Relaxed surfaces of BiSb (R3m)

Miller indices refer to the conventional cell with roughly a = 4.4 Å, c = 11.6 Å. A slab's termination, or an adsorbate's site, needn't be the most stable one. Unless it was free, the lattice is the bulk crystal's, which may come from another functional.

A (01-12) slab (5 Bi and 5 Sb atoms), relaxed in r2SCAN+D4 with the first 2 atoms held:
10
Lattice="4.4367 0 0 0 4.6851 0 0 0 27.5514" pbc="T T F"
Bi 0 2.777 13.664
Sb 2.218 0.775 13.887
Sb 2.218 0.762 7.536
Bi 0 2.697 7.573
Sb 0 3.147 10.543
Bi 2.218 0.459 10.571
Sb 0 3.243 16.936
Bi 2.218 0.555 17.088
Bi 0 2.862 19.921
Sb 2.218 0.924 20.111

A (0001) slab (4 Bi and 4 Sb atoms), relaxed in r2SCAN+D4 with the first 4 atoms held:
8
Lattice="4.4367 0 0 -2.2183 3.8423 0 0 0 27.7829" pbc="T T F"
Sb 0 2.562 11.153
Bi 0 0 12.707
Sb 2.218 1.281 15.076
Bi 0 2.562 16.63
Sb 0 0 7.163
Bi 2.218 1.281 8.712
Sb 0 0 19.035
Bi 2.218 1.281 20.57

A (01-15) slab (8 Bi and 8 Sb atoms), relaxed in r2SCAN+D4 with the first 6 atoms held:
16
Lattice="4.4367 0 0 2.2183 7.5098 0 0 0 29.1658" pbc="T T F"
Bi 2.218 0.068 11.9
Sb 4.437 2.398 13.251
Bi 2.218 4.302 13.907
Sb 4.437 6.631 15.258
Bi 4.437 1.025 15.915
Sb 2.218 3.355 17.265
Sb 4.454 4.584 7.364
Bi 2.241 6.358 8.165
Sb 2.228 1.423 9.236
Bi 4.454 3.22 10.015
Sb 2.21 5.719 11.159
Bi 4.443 5.198 18.077
Sb 4.425 0.139 19.12
Bi 2.214 1.967 19.877
Sb 4.421 4.385 21.164
Bi 2.206 6.236 21.751

A (10-10) slab (12 Bi and 12 Sb atoms), relaxed in r2SCAN+D4 with the first 10 atoms held:
24
Lattice="4.4367 0 0 0 11.7687 0 0 0 29.8291" pbc="T T F"
Sb 0 1.184 12.353
Bi 0 6.661 12.353
Sb 2.218 5.107 13.634
Bi 2.218 10.584 13.634
Bi 0 2.739 14.915
Sb 0 9.03 14.915
Sb 2.218 1.184 16.195
Bi 2.218 6.661 16.195
Sb 0 5.107 17.476
Bi 0 10.584 17.476
Bi 0 3.199 7.324
Sb 2.218 1.589 8.412
Bi 2.218 7.023 8.461
Sb 0 5.338 9.515
Bi 0 10.826 9.851
Sb 2.218 9.071 10.789
Bi 2.218 2.848 11.186
Sb 2.218 8.922 18.631
Bi 2.218 2.681 19.069
Sb 0 0.903 19.941
Bi 0 6.378 20.351
Sb 2.218 4.691 21.413
Bi 2.218 10.113 21.393
Sb 0 8.517 22.527
